Relaxed structures from a DFT study of an O vacancy holding one H in amorphous InGaZnO4 of low density (4.75 g/cm³)

They can include metastable forms and reference structures, such as a clean host or a free molecule. Learned potentials proposed many of the starting structures, and made any amorphous part.

A periodic cell (Ga24HIn24O95Zn24, charge +1), relaxed in r2SCAN:
168
Lattice="13.7735 0 0 0 13.7735 0 0 0 13.7735" pbc="T T T"
O 3.487 9.765 0.104
O 0.897 12.229 0.133
Ga 13.118 1.588 0.178
O 11.966 0.16 0.278
O 8.595 2.197 0.39
O 2.578 7.018 0.358
O 5.739 7.753 0.4
O 5.429 2.789 0.577
O 9.962 5.436 0.593
Ga 1.9 10.755 0.629
Ga 2.649 5.176 0.676
In 10.606 8.938 0.676
Ga 7.512 7.161 0.827
Zn 12.648 12.128 0.758
Zn 4.735 1.033 0.889
O 6.84 10.881 0.943
Zn 6.999 12.737 0.917
O 3.032 0.237 1.014
O 12.444 4.951 1.35
O 7.315 5.363 1.473
O 8.917 13.448 1.587
In 4.071 7.709 1.655
O 13.307 2.108 1.926
Zn 5.649 4.189 1.91
O 4.097 5.357 1.908
O 1.569 4.548 2.123
Ga 10.966 5.794 2.109
O 6.175 0.347 2.169
In 8.015 1.474 2.334
Ga 13.63 3.907 2.308
O 11.094 7.599 2.289
O 9.832 10.096 2.277
O 2.368 11.347 2.307
Zn 7.689 9.994 2.393
O 7.7 8.026 2.589
O 11.946 12.521 2.564
O 4.9 9.467 2.815
In 9.984 12.068 2.949
In 2.406 13.541 2.901
Zn 12.729 0.453 2.969
O 7.086 3.183 3.076
Zn 8.137 4.859 3.23
Ga 3.82 10.871 3.287
O 10.058 4.934 3.487
O 3.164 7.449 3.491
Zn 10.059 8.544 3.5
O 3.738 1.403 3.649
In 2.666 5.453 3.671
Ga 5.272 0.361 3.804
O 0.645 13.769 3.812
O 4.193 12.602 3.91
O 13.04 4.196 4.012
O 8.054 11.097 4.014
O 9.46 2.069 4.209
Ga 7.524 7.58 4.387
In 11.166 3.485 4.512
O 6.978 5.874 4.476
O 4.008 4.146 4.636
O 12.101 1.317 4.727
In 4.413 8.57 4.721
O 6.787 0.61 4.79
Zn 7.624 2.448 4.904
O 9.75 12.967 4.862
O 3.376 10.319 5.042
Zn 7.777 12.783 5.027
Ga 3.266 2.513 5.08
O 9.102 8.299 5.053
Ga 10.421 0.792 5.274
O 1.474 5.759 5.375
O 1.463 2.591 5.451
O 6.48 8.712 5.561
In 0.351 0.804 5.699
In 5.552 4.973 5.739
In 8.241 10.043 5.891
Zn 3.236 11.974 5.91
In 0.22 4.234 5.955
O 4.437 7.024 6.069
O 6.789 3.39 6.212
O 11.928 3.822 6.449
O 1.944 13.363 6.381
O 4.088 1.697 6.497
Zn 2.7 6.42 6.651
O 7.421 11.855 6.72
O 10.231 1.469 7.014
Zn 5.808 2.13 7.228
O 4.333 12.733 7.364
Ga 3.17 0.432 7.479
O 13.302 1.48 7.55
In 5.862 7.763 7.455
O 3.511 4.845 7.646
Ga 11.714 2.441 7.659
O 6.041 5.585 7.659
O 9.322 9.905 7.672
Ga 6.099 12.741 7.766
O 6.855 0.639 7.888
Zn 8.724 0.89 8.043
O 0.64 4.229 8.141
O 2.1 7.108 8.415
O 7.685 7.498 8.365
Zn 0.869 2.161 8.803
In 8.584 11.43 8.828
Ga 2.109 5.17 8.881
Ga 7.387 5.76 8.912
O 4.931 8.945 8.858
O 2.474 1.152 8.988
O 5.614 2.971 8.986
Ga 4.822 4.63 9.026
Zn 9.053 8.571 9.075
O 6.558 11.796 9.247
O 9.509 13.183 9.174
O 11.48 3.152 9.396
O 12.523 6.652 9.425
O 8.857 4.973 9.491
Zn 3.399 8.149 9.628
In 13.101 4.666 9.81
In 0.534 7.777 9.801
O 8.389 1.805 9.909
O 3.292 4.415 10.147
Ga 6.483 1.899 10.154
Zn 9.62 3.35 10.191
O 5.964 5.684 10.158
In 6.075 10.06 10.233
O 8.274 9.967 10.362
O 5.38 0.437 10.509
O 1.122 5.791 10.531
Zn 3.448 1.054 10.609
O 0.215 2.819 10.56
O 1.975 9.021 10.617
Ga 9.303 0.323 10.726
O 9.56 7.603 10.757
O 12.954 9.008 10.966
Zn 12.268 2.055 11.089
In 11.559 7.454 11.101
Zn 8.87 5.823 11.256
O 3.629 7.101 11.384
O 10.81 0.955 11.502
Ga 2.786 5.393 11.626
H 12.194 5.468 11.664
O 6.517 2.793 11.832
O 6.305 8.625 11.767
O 5.346 11.189 11.85
Zn 8.33 8.754 11.915
Ga 5.011 12.977 11.878
O 3.158 13.232 11.897
O 9.722 4.17 12.001
In 5.63 6.595 12.043
O 3.428 2.279 12.083
Zn 1.528 2.809 12.108
O 8.472 13.71 12.319
Ga 4.866 3.241 12.636
In 2.422 8.431 12.573
O 7.564 6.045 12.706
O 4.391 5.01 12.776
Ga 12.99 9.396 12.788
Zn 7.167 1.317 12.909
O 12.291 2.833 12.917
O 0.84 1.206 12.975
O 1.766 4.555 12.957
O 11.857 7.868 13.128
In 11.536 4.7 13.194
Ga 2.018 13.607 13.283
O 5.857 13.706 13.369
In 10.051 0.605 13.547
In 5.601 9.849 13.459
O 0.858 9.419 13.595
In 8.335 4.274 13.664
O 11.891 10.536 13.719
O 8.674 8.419 13.767

A periodic cell (Ga24HIn24O95Zn24, charge +1), relaxed in HSE06:
168
Lattice="13.7735 0 0 0 13.7735 0 0 0 13.7735" pbc="T T T"
O 3.473 9.794 0.065
O 0.88 12.211 0.102
Ga 13.101 1.587 0.207
O 11.933 0.174 0.254
O 8.561 2.209 0.361
O 2.567 7.04 0.38
O 5.727 7.763 0.406
O 5.424 2.775 0.556
O 9.98 5.419 0.615
Ga 1.883 10.75 0.617
Ga 2.567 5.208 0.728
In 10.61 8.961 0.669
Zn 12.619 12.141 0.739
Zn 4.686 1.02 0.815
Ga 7.499 7.19 0.824
O 6.824 10.857 0.92
Zn 6.968 12.709 0.851
O 2.988 0.234 1.002
O 12.442 4.958 1.383
O 7.311 5.379 1.445
O 8.878 13.475 1.593
In 4.077 7.674 1.67
Zn 5.644 4.213 1.838
O 4.06 5.338 1.899
O 13.302 2.099 1.95
O 6.081 0.3 2.097
Ga 10.976 5.831 2.12
O 1.519 4.572 2.17
In 7.863 1.444 2.251
O 11.11 7.635 2.276
O 9.856 10.134 2.264
O 2.344 11.342 2.293
Ga 13.591 3.892 2.356
Zn 7.73 10.015 2.372
O 11.934 12.544 2.548
O 7.691 8.045 2.578
O 4.84 9.453 2.821
In 2.413 13.536 2.893
Zn 12.759 0.439 3.043
O 7.14 3.185 3.038
In 9.985 12.109 2.957
Zn 8.146 4.885 3.201
Ga 3.772 10.858 3.294
O 10.057 5.035 3.521
O 3.189 7.408 3.505
Zn 10.111 8.601 3.507
O 3.739 1.39 3.661
In 2.647 5.441 3.705
Ga 5.258 0.333 3.77
O 0.693 13.752 3.846
O 4.176 12.586 3.902
O 8.1 11.111 4.007
O 13.016 4.174 4.064
O 9.573 2.186 4.376
Ga 7.537 7.596 4.372
O 6.98 5.893 4.454
O 6.856 0.62 4.613
In 11.123 3.612 4.611
O 3.985 4.144 4.665
In 4.403 8.569 4.724
O 12.187 1.24 4.817
O 9.765 13.039 4.843
Zn 7.687 2.456 4.875
O 9.109 8.322 5.029
O 3.344 10.298 5.047
Zn 7.813 12.802 5.033
Ga 3.268 2.494 5.095
Ga 10.486 0.825 5.334
O 1.462 5.742 5.4
O 1.469 2.568 5.481
O 6.482 8.709 5.55
In 0.361 0.776 5.739
In 5.567 4.975 5.699
In 8.235 10.047 5.873
In 0.237 4.206 5.991
Zn 3.192 11.928 5.957
O 6.751 3.366 6.142
O 4.432 7.043 6.077
O 1.919 13.322 6.444
O 4.086 1.659 6.5
O 11.949 3.836 6.514
Zn 2.694 6.43 6.665
O 7.407 11.842 6.684
O 10.282 1.432 7.096
Zn 5.814 2.123 7.209
In 5.871 7.75 7.444
O 4.334 12.707 7.371
Ga 3.171 0.404 7.494
O 13.325 1.485 7.593
O 6.048 5.571 7.615
O 9.317 9.911 7.648
Ga 11.742 2.433 7.707
O 3.503 4.873 7.67
Ga 6.104 12.72 7.749
O 6.876 0.612 7.806
Zn 8.738 0.857 8.07
O 0.657 4.236 8.169
O 7.712 7.462 8.297
O 2.085 7.122 8.43
Zn 0.884 2.157 8.841
In 8.595 11.403 8.831
Ga 2.115 5.187 8.909
Ga 7.397 5.736 8.859
O 4.96 8.915 8.866
O 2.487 1.143 8.993
O 5.634 2.98 8.961
Ga 4.826 4.632 9.012
Zn 9.054 8.547 9.039
O 6.575 11.764 9.217
O 9.504 13.143 9.211
O 11.5 3.166 9.433
O 8.835 4.93 9.477
O 12.537 6.636 9.463
Zn 3.393 8.164 9.631
In 13.124 4.664 9.824
In 0.535 7.772 9.818
O 8.373 1.772 9.918
Ga 6.469 1.896 10.139
O 5.972 5.716 10.103
Zn 9.622 3.328 10.206
O 3.313 4.432 10.157
In 6.085 10.049 10.227
O 8.269 9.935 10.334
O 5.374 0.424 10.474
Zn 3.444 1.049 10.618
O 0.223 2.833 10.589
O 1.139 5.798 10.552
O 1.967 9.013 10.631
Ga 9.3 0.303 10.745
O 9.575 7.587 10.733
O 12.948 9.011 10.955
Zn 12.268 2.072 11.122
In 11.561 7.464 11.106
Zn 8.875 5.809 11.225
O 3.639 7.12 11.405
O 10.772 1.003 11.516
Ga 2.827 5.402 11.644
H 12.216 5.497 11.718
O 6.495 2.777 11.802
O 6.311 8.627 11.773
O 5.341 11.177 11.825
Ga 4.993 12.96 11.839
Zn 8.338 8.728 11.902
O 3.146 13.23 11.894
O 9.734 4.182 12.008
In 5.654 6.595 11.998
O 3.426 2.28 12.088
Zn 1.526 2.813 12.143
O 8.477 13.688 12.337
Ga 4.867 3.248 12.618
In 2.422 8.437 12.58
O 4.451 5.019 12.729
O 7.573 6.047 12.682
Ga 12.986 9.409 12.774
Zn 7.159 1.312 12.869
O 12.301 2.85 12.949
O 0.82 1.207 12.997
O 1.807 4.565 12.973
O 11.847 7.894 13.117
In 11.549 4.708 13.216
Ga 1.986 13.594 13.269
O 5.843 13.701 13.314
In 5.576 9.84 13.444
In 10.026 0.629 13.558
O 0.847 9.41 13.588
In 8.36 4.3 13.659
O 11.878 10.545 13.692
O 8.69 8.415 13.762

A periodic cell (Ga24HIn24O95Zn24, net moment 1 μB), relaxed in r2SCAN:
168
Lattice="13.7735 0 0 0 13.7735 0 0 0 13.7735" pbc="T T T"
O 3.484 9.729 0.135
O 11.822 0.268 0.243
Ga 13.208 1.476 0.176
O 10.01 5.342 0.437
O 2.578 6.994 0.387
O 5.746 7.723 0.403
O 8.565 2.183 0.549
O 5.377 2.813 0.63
Ga 1.892 10.771 0.603
Ga 2.672 5.156 0.715
In 10.591 8.903 0.684
Zn 12.106 12.209 0.7
Ga 7.522 7.136 0.828
Zn 4.726 1.034 0.851
O 3.029 0.232 0.979
O 6.799 10.835 0.979
Zn 6.944 12.699 1.074
O 12.458 4.848 1.264
O 7.344 5.334 1.454
In 4.071 7.711 1.672
O 13.401 2.046 1.907
O 4.112 5.36 1.947
O 8.639 13.283 1.944
Zn 5.658 4.174 1.972
Ga 10.958 5.694 1.978
O 1.577 4.536 2.149
O 6.021 0.362 2.185
O 11.042 7.498 2.243
Ga 13.642 3.864 2.285
O 9.846 10.039 2.323
O 2.324 11.351 2.299
In 7.956 1.398 2.425
Zn 7.709 9.959 2.392
O 7.69 7.99 2.593
O 11.801 12.562 2.579
O 4.863 9.467 2.842
In 2.354 13.552 2.853
Zn 12.686 0.439 2.964
O 7.046 3.159 3.133
In 9.881 12.026 3.075
Zn 8.14 4.799 3.216
Ga 3.756 10.859 3.298
O 10.064 4.862 3.391
O 3.156 7.447 3.511
Zn 10.046 8.44 3.49
O 3.652 1.399 3.684
In 2.659 5.455 3.698
Ga 5.19 0.36 3.827
O 0.606 13.751 3.808
O 4.109 12.595 3.944
O 13.041 4.15 3.989
O 8.039 11.046 4.049
O 9.431 2.058 4.281
Ga 7.512 7.528 4.389
In 11.154 3.456 4.49
O 6.977 5.822 4.477
O 6.758 0.585 4.746
O 12.069 1.3 4.728
O 3.993 4.152 4.675
In 4.396 8.568 4.75
Zn 7.584 2.42 4.957
O 9.716 12.929 5.022
Ga 3.234 2.525 5.104
O 9.095 8.232 5.057
O 3.316 10.296 5.053
Zn 7.734 12.764 5.064
Ga 10.395 0.778 5.325
O 1.459 5.774 5.398
O 1.438 2.616 5.492
O 6.472 8.662 5.565
In 0.31 0.83 5.682
In 5.554 4.959 5.775
In 8.224 9.991 5.88
Zn 3.155 11.985 5.873
In 0.188 4.262 5.972
O 4.434 7.006 6.094
O 6.759 3.367 6.271
O 11.905 3.862 6.422
O 1.872 13.372 6.387
O 4.068 1.703 6.512
Zn 2.688 6.424 6.68
O 7.3 11.769 6.701
O 10.242 1.521 7.038
Zn 5.759 2.139 7.316
O 4.252 12.722 7.337
Ga 3.12 0.432 7.461
O 13.313 1.554 7.541
In 5.868 7.734 7.482
O 6.842 0.603 7.728
Ga 11.716 2.505 7.67
O 3.515 4.865 7.684
O 6.085 5.566 7.701
O 9.294 9.95 7.652
Ga 6.017 12.744 7.709
Zn 8.68 0.936 7.981
O 0.618 4.295 8.19
O 2.086 7.131 8.442
O 7.697 7.497 8.394
Zn 0.929 2.254 8.742
In 8.448 11.477 8.756
Ga 2.099 5.208 8.923
O 4.912 8.932 8.856
O 2.503 1.194 8.979
Ga 7.402 5.779 9.006
O 9.456 13.178 9.049
O 5.637 2.989 9.073
Ga 4.824 4.646 9.059
Zn 9.011 8.675 9.065
O 6.425 11.848 9.232
O 11.519 3.223 9.391
O 12.536 6.682 9.534
O 8.845 5.013 9.712
Zn 3.392 8.142 9.664
O 8.424 1.833 9.823
In 0.522 7.819 9.86
In 13.122 4.702 9.979
Zn 9.68 3.357 10.227
O 3.289 4.435 10.172
O 5.939 5.723 10.185
In 6.001 10.097 10.229
Ga 6.583 1.992 10.264
O 8.164 10.091 10.343
O 5.502 0.506 10.538
Ga 9.405 0.321 10.6
Zn 3.557 1.103 10.554
O 0.361 2.825 10.557
O 1.163 5.852 10.605
O 9.523 7.864 10.737
O 1.985 9.042 10.659
Zn 12.482 1.976 10.927
O 12.94 9.087 10.982
O 11.059 0.837 11.125
In 11.505 7.548 11.132
Zn 9.014 6.029 11.348
O 3.648 7.124 11.422
H 10.725 5.803 11.632
Ga 2.821 5.41 11.667
O 6.289 8.653 11.772
O 3.26 13.288 11.82
Zn 8.294 8.908 11.922
O 5.345 11.211 11.874
Ga 5.102 13.017 11.869
O 6.625 2.841 11.953
O 3.535 2.293 12.061
Zn 1.645 2.786 12.105
In 5.662 6.621 12.075
O 9.756 3.45 12.194
O 8.725 0.207 12.278
In 2.399 8.411 12.612
Ga 4.929 3.271 12.679
O 7.626 6.021 12.686
O 4.437 5.035 12.793
Ga 12.993 9.45 12.808
O 0.904 1.185 12.926
O 12.23 2.647 12.9
Zn 7.277 1.272 12.994
O 1.824 4.519 12.988
In 11.626 4.641 13.015
In 10.308 1.437 13.088
O 11.909 7.904 13.155
Ga 2.092 13.569 13.199
O 5.946 13.688 13.384
In 5.578 9.845 13.466
In 8.318 4.202 13.624
O 0.839 9.395 13.645
O 11.794 10.541 13.683
O 0.995 12.202 13.727
O 8.656 8.424 13.757

A periodic cell (Ga24HIn24O95Zn24, net moment 1 μB), relaxed in HSE06:
168
Lattice="13.7735 0 0 0 13.7735 0 0 0 13.7735" pbc="T T T"
O 3.477 9.76 0.101
O 11.801 0.277 0.223
Ga 13.187 1.479 0.188
O 10.036 5.336 0.447
O 2.578 7.016 0.404
O 5.742 7.73 0.41
O 8.557 2.198 0.535
O 5.361 2.804 0.608
Ga 1.883 10.773 0.592
Ga 2.619 5.183 0.748
In 10.598 8.905 0.686
Zn 12.08 12.217 0.688
Zn 4.714 1.022 0.832
Ga 7.516 7.155 0.83
O 3.007 0.238 0.992
O 6.787 10.821 0.975
Zn 6.939 12.685 1.058
O 12.47 4.859 1.275
O 7.353 5.346 1.438
In 4.085 7.678 1.685
O 13.382 2.049 1.915
Zn 5.662 4.182 1.919
O 4.091 5.346 1.937
Ga 10.975 5.708 1.989
O 8.62 13.29 1.96
O 5.997 0.348 2.171
O 1.55 4.556 2.178
O 11.055 7.511 2.243
Ga 13.622 3.858 2.309
O 9.867 10.056 2.32
O 2.298 11.35 2.292
In 7.909 1.393 2.379
Zn 7.738 9.965 2.38
O 7.68 7.998 2.591
O 11.789 12.575 2.568
O 4.812 9.457 2.844
In 2.356 13.55 2.862
Zn 12.697 0.432 3.003
O 7.074 3.154 3.104
In 9.884 12.045 3.079
Zn 8.149 4.807 3.205
Ga 3.711 10.847 3.301
O 10.076 4.885 3.397
O 3.187 7.411 3.522
Zn 10.096 8.478 3.506
O 3.652 1.385 3.712
In 2.649 5.446 3.72
Ga 5.181 0.338 3.819
O 0.627 13.756 3.828
O 4.089 12.58 3.935
O 13.027 4.138 4.01
O 8.069 11.044 4.05
O 9.472 2.099 4.337
Ga 7.525 7.538 4.383
In 11.141 3.487 4.525
O 6.986 5.833 4.469
O 6.758 0.574 4.712
O 3.976 4.157 4.702
O 12.096 1.282 4.765
In 4.393 8.571 4.751
Zn 7.591 2.406 4.933
O 9.102 8.245 5.045
O 9.726 12.956 5.01
Ga 3.233 2.519 5.125
O 3.291 10.279 5.055
Zn 7.751 12.766 5.066
Ga 10.416 0.793 5.348
O 1.45 5.767 5.41
O 1.433 2.611 5.504
O 6.476 8.66 5.557
In 0.315 0.824 5.702
In 5.567 4.965 5.75
In 8.223 9.989 5.872
Zn 3.13 11.957 5.899
In 0.192 4.256 5.986
O 4.431 7.032 6.102
O 6.728 3.353 6.224
O 11.915 3.861 6.44
O 1.854 13.351 6.416
O 4.044 1.698 6.54
Zn 2.682 6.44 6.689
O 7.299 11.76 6.689
O 10.26 1.502 7.071
Zn 5.761 2.132 7.303
O 4.255 12.712 7.333
Ga 3.111 0.41 7.474
In 5.869 7.732 7.478
O 13.318 1.552 7.555
O 9.293 9.953 7.634
O 6.846 0.589 7.707
Ga 11.726 2.501 7.685
O 3.509 4.897 7.701
O 6.088 5.564 7.667
Ga 6.021 12.731 7.702
Zn 8.687 0.913 8.005
O 0.629 4.299 8.202
O 7.713 7.481 8.341
O 2.069 7.148 8.45
In 8.449 11.455 8.749
Zn 0.929 2.247 8.763
Ga 2.101 5.225 8.939
O 4.935 8.913 8.874
O 2.492 1.163 8.99
Ga 4.827 4.653 9.048
Ga 7.41 5.772 8.962
Zn 9.016 8.656 9.04
O 5.651 3.001 9.057
O 9.441 13.149 9.075
O 6.434 11.819 9.209
O 11.53 3.232 9.397
O 12.547 6.676 9.559
O 8.836 5.002 9.685
Zn 3.384 8.155 9.667
O 8.416 1.812 9.834
In 0.522 7.816 9.871
In 13.138 4.705 9.979
O 5.948 5.758 10.14
Ga 6.568 1.98 10.245
Zn 9.675 3.353 10.223
O 3.305 4.458 10.173
In 6.012 10.091 10.233
O 8.162 10.069 10.32
O 5.495 0.49 10.527
Ga 9.403 0.307 10.612
Zn 3.546 1.08 10.565
O 0.358 2.836 10.571
O 1.175 5.857 10.612
O 9.537 7.856 10.721
O 1.974 9.033 10.673
Zn 12.47 1.996 10.938
O 12.933 9.082 10.979
O 11.046 0.851 11.122
In 11.508 7.548 11.139
Zn 9.021 6.016 11.319
O 3.658 7.143 11.442
H 10.742 5.798 11.634
Ga 2.856 5.422 11.675
O 6.298 8.657 11.786
O 3.263 13.286 11.846
O 6.603 2.818 11.925
Zn 8.306 8.89 11.913
O 5.357 11.207 11.866
Ga 5.101 13.008 11.866
O 3.523 2.302 12.046
In 5.685 6.622 12.042
Zn 1.638 2.797 12.125
O 9.752 3.461 12.193
O 8.733 0.203 12.29
In 2.404 8.421 12.62
Ga 4.924 3.27 12.659
O 4.487 5.04 12.747
O 7.638 6.016 12.669
Ga 12.989 9.457 12.8
O 12.214 2.654 12.915
O 0.895 1.199 12.957
Zn 7.276 1.28 12.971
O 1.859 4.538 12.995
In 11.64 4.646 13.027
In 10.301 1.448 13.078
O 11.904 7.917 13.15
Ga 2.078 13.576 13.208
O 5.95 13.685 13.372
In 5.564 9.843 13.464
In 8.35 4.225 13.629
O 0.834 9.396 13.635
O 11.784 10.54 13.674
O 0.995 12.197 13.705
O 8.672 8.419 13.76

A periodic cell (Ga24HIn24O95Zn24, charge -1), relaxed in r2SCAN:
168
Lattice="13.7735 0 0 0 13.7735 0 0 0 13.7735" pbc="T T T"
O 3.483 9.704 0.14
Ga 13.198 1.442 0.21
O 11.804 0.242 0.322
O 10.186 5.267 0.363
O 2.578 6.969 0.395
O 5.748 7.726 0.394
O 8.57 2.196 0.555
O 5.351 2.827 0.638
Ga 1.894 10.751 0.603
Ga 2.719 5.13 0.733
In 10.588 8.888 0.675
Zn 12.06 12.184 0.732
Zn 4.733 1.041 0.837
Ga 7.526 7.142 0.797
O 3.063 0.186 0.983
O 6.779 10.849 0.97
Zn 6.953 12.715 1.047
O 12.597 4.88 1.293
O 7.434 5.338 1.425
In 4.072 7.711 1.665
O 13.422 2.021 1.941
Zn 5.716 4.197 1.945
Ga 11.038 5.66 1.937
O 8.641 13.278 1.944
O 4.163 5.386 1.96
O 6.03 0.374 2.174
O 1.654 4.475 2.178
O 11.023 7.47 2.227
Ga 13.702 3.832 2.324
O 9.833 10.026 2.317
O 2.315 11.339 2.301
In 7.97 1.406 2.415
Zn 7.704 9.964 2.367
O 7.675 7.998 2.573
O 11.803 12.51 2.628
O 4.857 9.466 2.844
In 2.348 13.553 2.849
Zn 12.681 0.406 2.966
O 7.069 3.177 3.13
In 9.866 12.014 3.086
Zn 8.197 4.797 3.195
O 10.122 4.832 3.35
Ga 3.757 10.866 3.292
O 3.125 7.458 3.497
Zn 10.029 8.413 3.471
O 3.645 1.403 3.681
In 2.67 5.461 3.72
Ga 5.189 0.371 3.808
O 0.607 13.733 3.817
O 4.111 12.6 3.934
O 13.092 4.12 4.024
O 8.02 11.055 4.033
O 9.439 2.052 4.271
Ga 7.494 7.537 4.366
In 11.191 3.439 4.486
O 7.005 5.817 4.45
O 6.75 0.6 4.736
O 12.066 1.282 4.723
O 4.002 4.154 4.689
In 4.366 8.569 4.744
Zn 7.6 2.424 4.949
O 9.075 8.24 5.042
O 3.307 10.309 5.049
O 9.7 12.928 5.031
Ga 3.236 2.528 5.107
Zn 7.719 12.777 5.058
Ga 10.389 0.776 5.331
O 1.457 5.768 5.415
O 1.447 2.619 5.511
O 6.448 8.661 5.545
In 0.303 0.844 5.682
In 5.587 4.959 5.747
In 8.193 9.998 5.861
Zn 3.143 12 5.864
In 0.194 4.261 6.042
O 4.415 7 6.074
O 6.785 3.371 6.269
O 11.896 3.859 6.426
O 1.861 13.38 6.385
O 4.075 1.701 6.507
Zn 2.679 6.415 6.707
O 7.26 11.771 6.679
O 10.241 1.524 7.034
Zn 5.765 2.15 7.307
O 4.229 12.731 7.332
Ga 3.103 0.448 7.461
O 13.311 1.566 7.534
In 5.831 7.742 7.471
O 9.272 9.985 7.622
O 6.842 0.605 7.7
Ga 11.712 2.518 7.696
O 3.475 4.867 7.713
O 6.054 5.574 7.678
Ga 5.994 12.76 7.692
Zn 8.681 0.945 7.984
O 0.584 4.295 8.254
O 7.668 7.517 8.366
O 2.071 7.141 8.45
In 8.417 11.502 8.744
Zn 0.903 2.29 8.768
O 4.88 8.939 8.85
O 2.489 1.21 8.974
Ga 2.056 5.208 8.962
Ga 7.374 5.793 8.976
Zn 8.992 8.707 9.022
O 9.449 13.185 9.049
O 5.635 3 9.06
Ga 4.793 4.643 9.061
O 6.389 11.86 9.212
O 11.5 3.17 9.417
O 12.551 6.686 9.544
O 8.809 5.024 9.674
Zn 3.373 8.129 9.676
O 8.413 1.826 9.81
In 0.496 7.836 9.862
Zn 9.672 3.385 10.207
O 3.279 4.42 10.195
O 5.913 5.744 10.16
In 5.976 10.108 10.216
Ga 6.576 1.99 10.251
In 13.105 4.735 10.289
O 8.124 10.129 10.322
O 5.486 0.506 10.507
Zn 3.541 1.113 10.548
Ga 9.419 0.334 10.605
O 0.377 2.768 10.601
O 1.207 5.895 10.648
O 9.513 7.942 10.678
O 1.972 9.041 10.675
Zn 12.453 1.974 10.939
O 12.906 9.091 10.987
In 11.473 7.511 11.138
O 11.091 0.752 11.154
Zn 8.994 6.078 11.294
O 3.661 7.13 11.436
Ga 2.83 5.409 11.687
H 10.554 5.913 11.699
O 6.285 8.662 11.759
O 3.26 13.288 11.809
O 6.602 2.834 11.931
Zn 8.295 8.925 11.89
O 5.334 11.223 11.869
Ga 5.104 13.033 11.855
O 3.541 2.272 12.079
Zn 1.648 2.759 12.131
O 9.719 3.36 12.14
In 5.669 6.623 12.065
O 8.72 0.203 12.279
In 2.38 8.386 12.62
Ga 4.93 3.27 12.677
O 7.631 6.041 12.673
O 4.449 5.037 12.802
Ga 12.984 9.443 12.804
O 0.92 1.172 12.993
Zn 7.3 1.306 12.984
O 12.197 2.59 12.959
O 1.853 4.494 13.014
In 11.916 4.694 12.958
In 10.318 1.438 13.093
O 11.914 7.902 13.162
Ga 2.107 13.553 13.203
O 5.957 13.709 13.365
In 5.573 9.846 13.45
In 8.45 4.233 13.58
O 8.65 8.444 13.737
O 0.829 9.377 13.657
O 11.788 10.531 13.693
O 1.018 12.176 13.705
